Relaxed crystal structures

Cs2HfS3 (Cmcm), relaxed in r2SCAN:
{"group": "Cmcm", "cell": {"a": 12.838, "b": 9.211, "c": 6.832}, "sites": [["Cs", "8g", 0.156, 0.1586, 0.25], ["Hf", "4c", 0, 0.5801, 0.25], ["S", "4c", 0, 0.8348, 0.25], ["S", "8e", 0.3686, 0, 0]]}

Li4TiS4 (I-42m), relaxed in r2SCAN:
{"group": "I-42m", "cell": {"a": 5.864, "c": 10.76}, "sites": [["Li", "4c", 0, 0.5, 0], ["Li", "4e", 0, 0, 0.2819], ["Ti", "2a", 0, 0, 0], ["S", "8i", 0.2214, 0.2214, 0.1204]]}

Li4HfS4 (I-42m), relaxed in r2SCAN:
{"group": "I-42m", "cell": {"a": 5.997, "c": 10.948}, "sites": [["Li", "4c", 0, 0.5, 0], ["Li", "4e", 0, 0, 0.2854], ["Hf", "2a", 0, 0, 0], ["S", "8i", 0.2286, 0.2286, 0.1228]]}

Cu2TiS4 (Imma), relaxed in r2SCAN:
{"group": "Imma", "cell": {"a": 6.652, "b": 6.871, "c": 10.879}, "sites": [["Cu", "4a", 0, 0, 0], ["Cu", "4e", 0, 0.25, 0.6011], ["Ti", "4c", 0.25, 0.25, 0.25], ["S", "8h", 0, 0.0057, 0.2667], ["S", "8i", 0.2228, 0.25, 0.0185]]}
